Relaxed structures from a DFT study of these cases:
- bis(ethylcyclopentadienyl)ruthenium adsorbed on a full inhibitor layer of aniline (bound by aniline → C6H6N* + ½ H2; 1.9 per nm²) on bare Ru(0001)
- the reaction Ru(EtCp)2 → C14H17Ru* + H* (by C-H scission; Ru(EtCp)2 = bis(ethylcyclopentadienyl)ruthenium) at a full inhibitor layer of aniline (bound by aniline → C6H6N* + ½ H2; 1.9 per nm²) on bare Ru(0001)
- bis(ethylcyclopentadienyl)ruthenium adsorbed on a full inhibitor layer of aniline (bound by aniline → C6H6N* + ½ H2; 1.9 per nm²), less one molecule per cell, on bare Ru(0001)
- the reaction Ru(EtCp)2 → C14H17Ru* + H* (by C-H scission; Ru(EtCp)2 = bis(ethylcyclopentadienyl)ruthenium) at a full inhibitor layer of aniline (bound by aniline → C6H6N* + ½ H2; 1.9 per nm²), less one molecule per cell, on bare Ru(0001)

They can include metastable forms and reference structures, such as a clean host or a free molecule. Learned potentials proposed many of the starting structures, and made any amorphous part.

A slab (C32H36N3Ru101), relaxed in r2SCAN+rVV10 with the first 50 atoms held:
172
Lattice="13.485 0 0 -6.7425 11.6784 0 0 0 27.5" pbc="T T F"
Ru 0 1.557 6
Ru 2.697 1.557 6
Ru 5.394 1.557 6
Ru 8.091 1.557 6
Ru 10.788 1.557 6
Ru -1.349 3.893 6
Ru 1.348 3.893 6
Ru 4.045 3.893 6
Ru 6.742 3.893 6
Ru 9.439 3.893 6
Ru -2.697 6.229 6
Ru 0 6.229 6
Ru 2.697 6.229 6
Ru 5.394 6.229 6
Ru 8.091 6.229 6
Ru -4.046 8.564 6
Ru -1.349 8.564 6
Ru 1.348 8.564 6
Ru 4.045 8.564 6
Ru 6.742 8.564 6
Ru -5.394 10.9 6
Ru -2.697 10.9 6
Ru 0 10.9 6
Ru 2.697 10.9 6
Ru 5.394 10.9 6
Ru 1.348 0.779 8.126
Ru 4.045 0.779 8.126
Ru 6.742 0.779 8.126
Ru 9.439 0.779 8.126
Ru 12.136 0.779 8.126
Ru 0 3.114 8.126
Ru 2.697 3.114 8.126
Ru 5.394 3.114 8.126
Ru 8.091 3.114 8.126
Ru 10.788 3.114 8.126
Ru -1.349 5.45 8.126
Ru 1.348 5.45 8.126
Ru 4.045 5.45 8.126
Ru 6.742 5.45 8.126
Ru 9.439 5.45 8.126
Ru -2.697 7.786 8.126
Ru 0 7.786 8.126
Ru 2.697 7.786 8.126
Ru 5.394 7.786 8.126
Ru 8.091 7.786 8.126
Ru -4.046 10.121 8.126
Ru -1.349 10.121 8.126
Ru 1.348 10.121 8.126
Ru 4.045 10.121 8.126
Ru 6.742 10.121 8.126
Ru 2.689 1.562 10.238
Ru 8.098 1.551 10.249
Ru -1.349 3.893 10.227
Ru 6.744 3.881 10.246
Ru 9.439 3.899 10.249
Ru 5.396 6.228 10.224
Ru -1.345 8.557 10.242
Ru 4.04 8.566 10.247
Ru 6.745 8.562 10.25
Ru -2.694 10.901 10.226
Ru 5.399 1.547 10.261
Ru -0.005 1.553 10.255
Ru 10.797 1.554 10.252
Ru 1.346 3.901 10.252
Ru 4.052 3.893 10.25
Ru -2.705 6.231 10.262
Ru 0.005 6.218 10.269
Ru 2.698 6.232 10.263
Ru 8.083 6.233 10.274
Ru -4.044 8.564 10.264
Ru 1.349 8.565 10.257
Ru -5.389 10.903 10.257
Ru -0.002 10.906 10.266
Ru 2.7 10.91 10.258
Ru 5.399 10.9 10.259
Ru 12.153 0.73 12.306
Ru 1.342 0.776 12.297
Ru 4.027 0.831 12.318
Ru 9.444 0.758 12.29
Ru 0.034 3.083 12.325
Ru 2.702 3.12 12.269
Ru 5.41 3.112 12.293
Ru 8.114 3.085 12.271
Ru 10.773 3.101 12.337
Ru 4.05 5.438 12.322
Ru 6.778 5.395 12.338
Ru -1.362 5.494 12.337
Ru 9.447 5.454 12.295
Ru -2.679 7.785 12.291
Ru 0.035 7.805 12.282
Ru 2.664 7.834 12.301
Ru 5.392 7.816 12.31
Ru -4.049 10.129 12.321
Ru -1.315 10.087 12.342
Ru 1.396 10.105 12.294
Ru 4.04 10.154 12.3
Ru 6.723 10.155 12.287
Ru 6.774 0.799 12.364
Ru 1.366 5.469 12.363
Ru 8.107 7.787 12.354
C 2.915 0.045 14.408
C 5.411 0.054 14.445
C 4.152 0.776 14.45
C -1.179 2.55 14.424
C 5.576 4.767 14.424
C 4.314 6.874 14.427
C 6.803 6.935 14.441
C 5.534 7.634 14.439
C -2.615 9.592 14.449
N 6.564 0.781 14.496
C 11.032 3.209 14.483
C 0.052 3.287 14.46
C -2.475 4.64 14.454
C 0.016 4.739 14.452
C -1.267 5.413 14.493
N 1.198 5.412 14.504
C 4.311 5.446 14.476
C 6.813 5.487 14.487
N 7.949 7.674 14.488
C -3.863 10.293 14.478
C -1.354 10.279 14.49
H 2.002 0.582 14.678
H 12.337 1.5 14.718
H 5.605 3.705 14.685
H 10.082 5.136 14.741
H 3.398 7.392 14.712
H -2.629 8.537 14.729
H 7.344 0.184 14.772
H 1.026 6.388 14.75
H 8.728 7.073 14.759
H -4.744 9.778 14.847
H 4.048 11.297 14.817
H 4.166 1.776 14.872
H 10.186 2.674 14.901
H 0.941 2.832 14.886
H 3.427 4.942 14.851
H 7.692 4.99 14.886
H -1.291 6.421 14.899
H 5.53 8.629 14.866
H -0.485 9.775 14.902
H 2.021 9.211 15.121
C 4.382 10.719 15.673
H 6.566 11.223 15.82
H 8.809 1.538 16.063
C 2.111 9.553 16.166
H 1.547 10.492 16.21
C 5.711 10.686 16.208
C 3.557 9.839 16.444
H 7.131 3.278 16.603
H 0.429 8.37 16.846
H 8.758 3.852 17.017
H 1.99 7.566 17.032
C 8.519 1.696 17.107
H 11.352 2.607 17.138
C 1.48 8.53 17.099
H 7.715 0.98 17.304
C 7.985 3.118 17.265
C 5.711 9.787 17.318
C 4.388 9.266 17.463
Ru 4.339 11.443 17.713
C 11.004 1.926 17.901
H 6.562 9.537 17.932
C 9.675 1.397 18.008
H 1.524 8.861 18.139
H 4.07 8.559 18.213
H 7.667 3.31 18.291
C 11.79 1.399 18.972
C 9.653 0.55 19.162
H -0.652 1.608 19.156
H 2.05 11.676 19.512
C 10.954 0.543 19.751
H 4.51 11.668 20.628

A slab (C32H36N3Ru101), relaxed in r2SCAN+rVV10 with the first 50 atoms held:
172
Lattice="13.485 0 0 -6.7425 11.6784 0 0 0 27.5" pbc="T T F"
Ru 0 1.557 6
Ru 2.697 1.557 6
Ru 5.394 1.557 6
Ru 8.091 1.557 6
Ru 10.788 1.557 6
Ru -1.349 3.893 6
Ru 1.348 3.893 6
Ru 4.045 3.893 6
Ru 6.742 3.893 6
Ru 9.439 3.893 6
Ru -2.697 6.229 6
Ru 0 6.229 6
Ru 2.697 6.229 6
Ru 5.394 6.229 6
Ru 8.091 6.229 6
Ru -4.046 8.564 6
Ru -1.349 8.564 6
Ru 1.348 8.564 6
Ru 4.045 8.564 6
Ru 6.742 8.564 6
Ru -5.394 10.9 6
Ru -2.697 10.9 6
Ru 0 10.9 6
Ru 2.697 10.9 6
Ru 5.394 10.9 6
Ru 1.348 0.779 8.126
Ru 4.045 0.779 8.126
Ru 6.742 0.779 8.126
Ru 9.439 0.779 8.126
Ru 12.136 0.779 8.126
Ru 0 3.114 8.126
Ru 2.697 3.114 8.126
Ru 5.394 3.114 8.126
Ru 8.091 3.114 8.126
Ru 10.788 3.114 8.126
Ru -1.349 5.45 8.126
Ru 1.348 5.45 8.126
Ru 4.045 5.45 8.126
Ru 6.742 5.45 8.126
Ru 9.439 5.45 8.126
Ru -2.697 7.786 8.126
Ru 0 7.786 8.126
Ru 2.697 7.786 8.126
Ru 5.394 7.786 8.126
Ru 8.091 7.786 8.126
Ru -4.046 10.121 8.126
Ru -1.349 10.121 8.126
Ru 1.348 10.121 8.126
Ru 4.045 10.121 8.126
Ru 6.742 10.121 8.126
Ru 2.69 1.563 10.238
Ru 8.098 1.552 10.248
Ru -1.349 3.893 10.227
Ru 6.745 3.881 10.246
Ru 9.44 3.899 10.249
Ru 5.397 6.229 10.224
Ru -1.344 8.557 10.242
Ru 4.041 8.566 10.248
Ru 6.746 8.563 10.249
Ru -2.693 10.902 10.226
Ru 5.399 1.548 10.261
Ru -0.005 1.554 10.255
Ru 10.798 1.554 10.252
Ru 1.346 3.902 10.251
Ru 4.053 3.894 10.25
Ru -2.705 6.232 10.262
Ru 0.005 6.218 10.269
Ru 2.698 6.233 10.263
Ru 8.084 6.233 10.274
Ru -4.043 8.565 10.264
Ru 1.35 8.565 10.257
Ru -5.389 10.903 10.258
Ru -0.002 10.907 10.265
Ru 2.7 10.91 10.258
Ru 5.399 10.9 10.259
Ru 12.153 0.731 12.306
Ru 1.342 0.777 12.297
Ru 4.028 0.832 12.318
Ru 9.444 0.76 12.29
Ru 0.035 3.085 12.325
Ru 2.703 3.121 12.269
Ru 5.412 3.113 12.293
Ru 8.115 3.085 12.271
Ru 10.775 3.101 12.337
Ru 4.051 5.439 12.321
Ru 6.78 5.394 12.339
Ru -1.361 5.495 12.337
Ru 9.448 5.455 12.296
Ru -2.679 7.786 12.291
Ru 0.035 7.806 12.282
Ru 2.664 7.835 12.301
Ru 5.393 7.815 12.308
Ru -4.048 10.129 12.322
Ru -1.314 10.088 12.341
Ru 1.396 10.106 12.293
Ru 4.04 10.154 12.302
Ru 6.724 10.156 12.287
Ru 6.775 0.8 12.364
Ru 1.367 5.469 12.363
Ru 8.107 7.788 12.355
C 2.915 0.05 14.406
C 5.411 0.054 14.445
C 4.153 0.778 14.45
C -1.186 2.555 14.429
C -2.474 4.651 14.446
C 5.584 4.761 14.418
C 4.315 6.865 14.425
C 6.806 6.933 14.441
C 5.534 7.628 14.435
C -2.619 9.594 14.447
N 6.565 0.779 14.498
C 11.027 3.218 14.483
C 0.048 3.287 14.459
C 0.018 4.739 14.451
C -1.262 5.419 14.491
N 1.202 5.408 14.505
C 4.317 5.436 14.473
C 6.82 5.485 14.488
N 7.948 7.676 14.49
C -3.866 10.297 14.477
C -1.356 10.279 14.489
H 2.004 0.588 14.677
H 12.324 1.506 14.725
H 5.616 3.699 14.679
H 10.084 5.151 14.732
H 3.399 7.38 14.713
H -2.635 8.539 14.728
H 7.344 0.182 14.772
H 1.033 6.384 14.753
H 8.729 7.078 14.763
H -4.746 9.784 14.85
H 4.009 11.281 14.797
H 4.169 1.778 14.872
H 10.179 2.69 14.903
H 0.935 2.829 14.886
H 3.436 4.931 14.854
H 7.699 4.99 14.889
H -1.283 6.425 14.9
H 5.527 8.622 14.863
H -0.49 9.773 14.903
H 2.006 9.149 15.142
C 4.358 10.71 15.652
H 6.541 11.218 15.756
H 8.803 1.567 16.061
C 2.105 9.525 16.174
H 1.542 10.465 16.193
C 5.693 10.686 16.165
C 3.551 9.822 16.432
H 7.108 3.276 16.647
H 0.429 8.374 16.921
C 8.511 1.694 17.109
H 8.725 3.855 17.085
H 1.987 7.564 17.098
C 1.485 8.534 17.148
H 11.341 2.613 17.151
H 7.717 0.963 17.287
C 7.96 3.106 17.307
C 5.718 9.784 17.271
C 4.403 9.253 17.435
Ru 4.335 11.431 17.696
C 10.997 1.916 17.901
H 6.585 9.526 17.859
C 9.669 1.385 18.003
H 4.107 8.53 18.179
H 1.556 8.895 18.176
H 7.636 3.262 18.337
C 11.781 1.385 18.97
C 9.646 0.532 19.152
H -0.669 1.611 19.17
H 2.039 11.67 19.507
C 10.945 0.525 19.743
H 4.494 11.663 20.629

A slab (C32H36N3Ru101), relaxed in r2SCAN+rVV10 with the first 50 atoms held:
172
Lattice="13.485 0 0 -6.7425 11.6784 0 0 0 27.5" pbc="T T F"
Ru 0 1.557 6
Ru 2.697 1.557 6
Ru 5.394 1.557 6
Ru 8.091 1.557 6
Ru 10.788 1.557 6
Ru -1.349 3.893 6
Ru 1.348 3.893 6
Ru 4.045 3.893 6
Ru 6.742 3.893 6
Ru 9.439 3.893 6
Ru -2.697 6.229 6
Ru 0 6.229 6
Ru 2.697 6.229 6
Ru 5.394 6.229 6
Ru 8.091 6.229 6
Ru -4.046 8.564 6
Ru -1.349 8.564 6
Ru 1.348 8.564 6
Ru 4.045 8.564 6
Ru 6.742 8.564 6
Ru -5.394 10.9 6
Ru -2.697 10.9 6
Ru 0 10.9 6
Ru 2.697 10.9 6
Ru 5.394 10.9 6
Ru 1.348 0.779 8.126
Ru 4.045 0.779 8.126
Ru 6.742 0.779 8.126
Ru 9.439 0.779 8.126
Ru 12.136 0.779 8.126
Ru 0 3.114 8.126
Ru 2.697 3.114 8.126
Ru 5.394 3.114 8.126
Ru 8.091 3.114 8.126
Ru 10.788 3.114 8.126
Ru -1.349 5.45 8.126
Ru 1.348 5.45 8.126
Ru 4.045 5.45 8.126
Ru 6.742 5.45 8.126
Ru 9.439 5.45 8.126
Ru -2.697 7.786 8.126
Ru 0 7.786 8.126
Ru 2.697 7.786 8.126
Ru 5.394 7.786 8.126
Ru 8.091 7.786 8.126
Ru -4.046 10.121 8.126
Ru -1.349 10.121 8.126
Ru 1.348 10.121 8.126
Ru 4.045 10.121 8.126
Ru 6.742 10.121 8.126
Ru -0.008 1.557 10.248
Ru 2.686 1.563 10.239
Ru -1.35 3.897 10.225
Ru 1.342 3.905 10.249
Ru 4.053 3.891 10.242
Ru 6.747 3.882 10.244
Ru 9.444 3.899 10.249
Ru 5.397 6.219 10.22
Ru -1.348 8.557 10.236
Ru 4.043 8.571 10.235
Ru 6.751 8.559 10.236
Ru -5.387 10.903 10.247
Ru -2.693 10.898 10.221
Ru 5.406 10.889 10.249
Ru 5.397 1.549 10.254
Ru 8.095 1.548 10.263
Ru 10.79 1.55 10.251
Ru -2.708 6.234 10.262
Ru 0 6.219 10.264
Ru 2.691 6.23 10.259
Ru 8.085 6.23 10.27
Ru -4.046 8.562 10.258
Ru 1.344 8.567 10.265
Ru 0.001 10.901 10.281
Ru 2.716 10.892 10.27
Ru 1.344 0.79 12.294
Ru 4.018 0.836 12.302
Ru 6.737 0.815 12.343
Ru 9.428 0.773 12.319
Ru 12.171 0.759 12.298
Ru 0.026 3.097 12.308
Ru 2.699 3.124 12.261
Ru 5.406 3.121 12.287
Ru 8.12 3.1 12.269
Ru 10.786 3.114 12.329
Ru 4.042 5.443 12.328
Ru 6.782 5.389 12.348
Ru 9.454 5.46 12.297
Ru -2.688 7.799 12.285
Ru 0.019 7.803 12.277
Ru 2.668 7.791 12.277
Ru 5.392 7.79 12.268
Ru 8.088 7.794 12.35
Ru -4.065 10.128 12.31
Ru -1.332 10.094 12.344
Ru 1.383 10.099 12.335
Ru 6.732 10.135 12.298
Ru -1.375 5.515 12.36
Ru 1.365 5.466 12.357
Ru 4.012 10.119 12.434
H 5.442 10.897 13.391
C 2.971 10.553 14.199
C 2.825 0.07 14.365
C 5.315 0.117 14.417
C 4.051 0.819 14.429
C -1.318 2.704 14.438
C -0.032 3.347 14.441
C 5.681 4.639 14.418
C 0.031 4.797 14.449
C -2.458 4.884 14.416
C 4.254 6.639 14.409
C 6.737 6.902 14.428
C 5.418 7.497 14.379
N 6.46 0.861 14.45
H 10.353 1.02 14.507
C 10.946 3.445 14.472
C 4.365 5.224 14.481
N 1.252 5.393 14.504
C 6.856 5.46 14.497
C -1.199 5.56 14.502
N 7.83 7.725 14.482
C -2.675 9.634 14.453
C -3.931 10.319 14.464
C -1.423 10.339 14.479
H 1.902 0.597 14.622
H 12.142 1.662 14.74
H 5.794 3.584 14.687
H 10.135 5.445 14.703
H 3.318 7.091 14.727
H -2.674 8.583 14.747
C 9.753 0.186 14.849
H 7.234 0.28 14.761
H 4.047 1.824 14.841
H 1.131 6.375 14.757
H 8.637 7.189 14.801
H 5.298 8.496 14.772
H -4.811 9.798 14.824
H 0.812 2.831 14.889
H 10.06 3.004 14.915
H 3.525 4.651 14.855
H 7.775 5.036 14.892
H -1.148 6.574 14.889
H -0.552 9.86 14.912
H 1.898 8.717 14.96
C 2.135 9.763 15.096
H 0.09 0.513 15.726
H 6.602 9.458 15.91
C 8.952 0.207 16.039
C 1.674 10.566 16.19
H 8.002 2.073 16.29
Ru 3.825 10.48 16.329
C 5.895 9.766 16.669
C -0.103 0.565 16.804
C 8.66 1.415 16.874
H -0.626 1.508 16.988
H 9.593 1.966 17.035
H 1.021 10.235 16.985
H 4.834 7.863 17.193
C 5.766 11.093 17.179
H 1.852 1.395 17.269
H -4.962 11.309 17.346
C 4.972 8.921 17.357
C 1.227 0.548 17.56
H 7.013 0.646 18.052
C 7.996 1.096 18.206
C 4.759 11.063 18.195
C 4.271 9.723 18.308
H 1.063 0.6 18.638
H 11.172 0.235 18.775
H 8.6 0.397 18.788
H 7.856 2.002 18.797
H 3.505 9.38 18.986

A slab (C26H30N2Ru101), relaxed in r2SCAN+rVV10 with the first 50 atoms held:
159
Lattice="13.485 0 0 -6.7425 11.6784 0 0 0 25" pbc="T T F"
Ru 0 1.557 6
Ru 2.697 1.557 6
Ru 5.394 1.557 6
Ru 8.091 1.557 6
Ru 10.788 1.557 6
Ru -1.349 3.893 6
Ru 1.348 3.893 6
Ru 4.045 3.893 6
Ru 6.742 3.893 6
Ru 9.439 3.893 6
Ru -2.697 6.229 6
Ru 0 6.229 6
Ru 2.697 6.229 6
Ru 5.394 6.229 6
Ru 8.091 6.229 6
Ru -4.046 8.564 6
Ru -1.349 8.564 6
Ru 1.348 8.564 6
Ru 4.045 8.564 6
Ru 6.742 8.564 6
Ru -5.394 10.9 6
Ru -2.697 10.9 6
Ru 0 10.9 6
Ru 2.697 10.9 6
Ru 5.394 10.9 6
Ru 1.348 0.779 8.126
Ru 4.045 0.779 8.126
Ru 6.742 0.779 8.126
Ru 9.439 0.779 8.126
Ru 12.136 0.779 8.126
Ru 0 3.114 8.126
Ru 2.697 3.114 8.126
Ru 5.394 3.114 8.126
Ru 8.091 3.114 8.126
Ru 10.788 3.114 8.126
Ru -1.349 5.45 8.126
Ru 1.348 5.45 8.126
Ru 4.045 5.45 8.126
Ru 6.742 5.45 8.126
Ru 9.439 5.45 8.126
Ru -2.697 7.786 8.126
Ru 0 7.786 8.126
Ru 2.697 7.786 8.126
Ru 5.394 7.786 8.126
Ru 8.091 7.786 8.126
Ru -4.046 10.121 8.126
Ru -1.349 10.121 8.126
Ru 1.348 10.121 8.126
Ru 4.045 10.121 8.126
Ru 6.742 10.121 8.126
Ru -0.01 1.561 10.244
Ru 2.687 1.566 10.249
Ru 10.799 1.572 10.246
Ru -1.339 3.893 10.236
Ru 5.393 6.231 10.227
Ru -1.349 8.559 10.244
Ru 4.044 8.558 10.25
Ru -2.697 10.903 10.227
Ru 2.699 10.89 10.238
Ru 5.396 10.913 10.235
Ru 5.39 1.551 10.26
Ru 8.083 1.555 10.254
Ru 1.346 3.9 10.257
Ru 4.048 3.894 10.25
Ru 6.743 3.889 10.254
Ru 9.469 3.886 10.276
Ru -2.702 6.229 10.255
Ru 0 6.225 10.253
Ru 2.707 6.239 10.256
Ru 8.078 6.239 10.266
Ru -4.043 8.565 10.261
Ru 1.346 8.564 10.254
Ru 6.744 8.559 10.255
Ru -5.393 10.903 10.25
Ru -0.005 10.907 10.253
Ru 9.399 0.726 12.302
Ru 1.312 0.816 12.298
Ru 4.021 0.83 12.324
Ru 6.756 0.802 12.344
Ru 0.057 3.094 12.34
Ru 2.671 3.123 12.283
Ru 5.398 3.118 12.295
Ru 8.102 3.122 12.269
Ru 1.325 5.444 12.331
Ru 4.049 5.443 12.326
Ru 6.778 5.404 12.34
Ru -1.36 5.483 12.301
Ru 9.457 5.466 12.288
Ru -2.664 7.739 12.291
Ru 0.027 7.774 12.277
Ru 2.666 7.844 12.298
Ru 5.393 7.827 12.342
Ru -4.049 10.135 12.321
Ru -1.318 10.086 12.335
Ru 1.389 10.091 12.279
Ru 4.052 10.114 12.273
Ru 6.735 10.156 12.274
Ru 12.163 0.782 12.37
Ru 8.122 7.801 12.354
Ru 10.764 3.159 12.504
C 10.397 1.463 14.035
H 9.549 0.647 14.118
H 1.867 5.935 14.273
C 5.456 0.049 14.444
C 2.962 0.062 14.414
C 5.623 4.842 14.413
C 4.432 7.008 14.44
C -2.585 9.596 14.44
C 4.203 0.778 14.456
N 6.615 0.766 14.491
C 11.737 1.025 14.483
Ru -0.793 4.185 14.533
C 6.882 5.519 14.486
C 4.384 5.572 14.456
C 6.919 6.967 14.451
C 5.675 7.715 14.47
N 8.083 7.665 14.5
C -3.828 10.309 14.47
C -1.32 10.275 14.484
C 10.065 2.762 14.576
H 4.558 10.609 14.618
H 2.053 0.606 14.679
H 5.605 3.784 14.692
H 8.855 7.03 14.714
H -0.366 7.32 14.744
H 3.536 7.551 14.743
H -2.607 8.539 14.712
H 7.386 0.15 14.752
H 9.029 3.042 14.762
H 4.235 1.78 14.868
H 2.643 3.296 14.945
H 7.753 5.002 14.88
H 3.543 5.096 14.933
C 1.022 5.568 14.878
H 5.72 8.71 14.897
H -4.702 9.798 14.856
H -0.451 9.765 14.889
C -0.116 6.373 15.207
C 5.052 11.38 15.238
C -1.254 2.204 15.272
H 6.098 11.058 15.335
C 11.136 3.138 15.492
C 1.029 4.414 15.744
C 2.084 3.366 15.891
H 1.603 2.393 16.015
H -0.537 1.983 16.058
C -0.817 5.752 16.254
H 10.899 3.613 16.439
H 10.067 0.039 16.513
C -0.111 4.559 16.594
C 4.369 11.406 16.607
H -1.727 6.109 16.712
H 3.504 4.588 17.017
H 3.798 2.848 17.121
C 3.02 3.612 17.077
H 4.384 10.414 17.065
H 11.603 0.422 17.291
H -0.393 3.863 17.37
H 2.461 3.578 18.015

A slab (C26H30N2Ru101), relaxed in r2SCAN+rVV10 with the first 50 atoms held:
159
Lattice="13.485 0 0 -6.7425 11.6784 0 0 0 25" pbc="T T F"
Ru 0 1.557 6
Ru 2.697 1.557 6
Ru 5.394 1.557 6
Ru 8.091 1.557 6
Ru 10.788 1.557 6
Ru -1.349 3.893 6
Ru 1.348 3.893 6
Ru 4.045 3.893 6
Ru 6.742 3.893 6
Ru 9.439 3.893 6
Ru -2.697 6.229 6
Ru 0 6.229 6
Ru 2.697 6.229 6
Ru 5.394 6.229 6
Ru 8.091 6.229 6
Ru -4.046 8.564 6
Ru -1.349 8.564 6
Ru 1.348 8.564 6
Ru 4.045 8.564 6
Ru 6.742 8.564 6
Ru -5.394 10.9 6
Ru -2.697 10.9 6
Ru 0 10.9 6
Ru 2.697 10.9 6
Ru 5.394 10.9 6
Ru 1.348 0.779 8.126
Ru 4.045 0.779 8.126
Ru 6.742 0.779 8.126
Ru 9.439 0.779 8.126
Ru 12.136 0.779 8.126
Ru 0 3.114 8.126
Ru 2.697 3.114 8.126
Ru 5.394 3.114 8.126
Ru 8.091 3.114 8.126
Ru 10.788 3.114 8.126
Ru -1.349 5.45 8.126
Ru 1.348 5.45 8.126
Ru 4.045 5.45 8.126
Ru 6.742 5.45 8.126
Ru 9.439 5.45 8.126
Ru -2.697 7.786 8.126
Ru 0 7.786 8.126
Ru 2.697 7.786 8.126
Ru 5.394 7.786 8.126
Ru 8.091 7.786 8.126
Ru -4.046 10.121 8.126
Ru -1.349 10.121 8.126
Ru 1.348 10.121 8.126
Ru 4.045 10.121 8.126
Ru 6.742 10.121 8.126
Ru -0.01 1.557 10.242
Ru 10.793 1.574 10.246
Ru 4.051 3.895 10.247
Ru -2.708 6.227 10.249
Ru 5.392 6.23 10.229
Ru -1.35 8.559 10.242
Ru -5.391 10.903 10.246
Ru -2.695 10.901 10.228
Ru 2.7 10.901 10.239
Ru 5.395 10.903 10.243
Ru 2.69 1.563 10.251
Ru 5.393 1.554 10.256
Ru 8.092 1.553 10.252
Ru -1.351 3.882 10.253
Ru 1.343 3.894 10.254
Ru 6.744 3.888 10.252
Ru 9.458 3.894 10.266
Ru -0.001 6.221 10.255
Ru 2.703 6.237 10.262
Ru 8.081 6.236 10.266
Ru -4.043 8.563 10.262
Ru 1.35 8.563 10.252
Ru 4.041 8.561 10.259
Ru 6.747 8.559 10.266
Ru -0.008 10.904 10.251
Ru 1.339 0.826 12.287
Ru 4.036 0.83 12.335
Ru 6.776 0.79 12.333
Ru 9.454 0.803 12.275
Ru 2.67 3.125 12.279
Ru 5.409 3.118 12.292
Ru 8.115 3.114 12.265
Ru 1.314 5.434 12.322
Ru 4.043 5.438 12.332
Ru 6.777 5.402 12.347
Ru -1.351 5.489 12.295
Ru 9.467 5.456 12.291
Ru -2.665 7.728 12.292
Ru 0.034 7.771 12.278
Ru 2.652 7.834 12.304
Ru 5.392 7.818 12.325
Ru -4.04 10.135 12.319
Ru -1.31 10.084 12.328
Ru 1.384 10.096 12.273
Ru 4.028 10.119 12.284
Ru 6.75 10.14 12.286
Ru 12.166 0.746 12.39
Ru 0.093 3.083 12.355
Ru 8.119 7.794 12.358
Ru 10.746 3.14 12.551
C 10.853 0.483 14.179
C 10.04 1.74 14.248
C 5.538 0.018 14.445
C 3.051 0.119 14.424
C 5.655 4.786 14.423
C -2.58 9.613 14.448
N 6.722 0.692 14.485
C 4.312 0.79 14.465
Ru -0.789 4.147 14.458
C 4.381 5.457 14.475
C 6.881 5.521 14.496
C 4.364 6.887 14.451
C 6.855 6.969 14.453
C 5.575 7.656 14.459
N 7.993 7.716 14.504
C -1.293 10.247 14.483
C -3.797 10.365 14.472
H 3.688 11.199 14.49
C 12.232 0.801 14.556
H 9.02 1.729 14.633
H 1.748 5.851 14.55
H 6.523 10.572 14.591
H 7.474 0.037 14.706
H 2.176 0.71 14.686
H 5.691 3.729 14.696
H 8.781 7.113 14.747
H -0.545 7.227 14.719
H 3.448 7.396 14.748
H -2.636 8.557 14.719
H 4.375 1.795 14.867
C 10.915 2.766 14.893
H 3.547 4.923 14.908
H 7.78 5.036 14.866
H 5.563 8.647 14.896
H -0.44 9.703 14.876
H -4.688 9.887 14.862
C 0.868 5.531 15.105
C 12.211 2.159 15.163
C -0.335 6.298 15.234
C 6.315 11.427 15.264
H 2.413 3.213 15.35
H 0.549 0.171 15.507
H 10.415 3.414 15.603
C 0.78 4.402 15.986
H -0.876 2.168 16.174
C -1.163 5.676 16.194
C 1.851 3.4 16.275
H 4.726 10.388 16.338
H 1.388 2.444 16.54
H -2.143 6.008 16.501
C 5.673 10.892 16.545
C -0.481 4.524 16.659
H 6.333 10.175 17.038
H 12.209 0.026 17.246
H 3.267 4.794 17.168
H -0.859 3.837 17.403
C 2.788 3.841 17.402
H 3.572 3.099 17.568
H 2.237 3.968 18.335
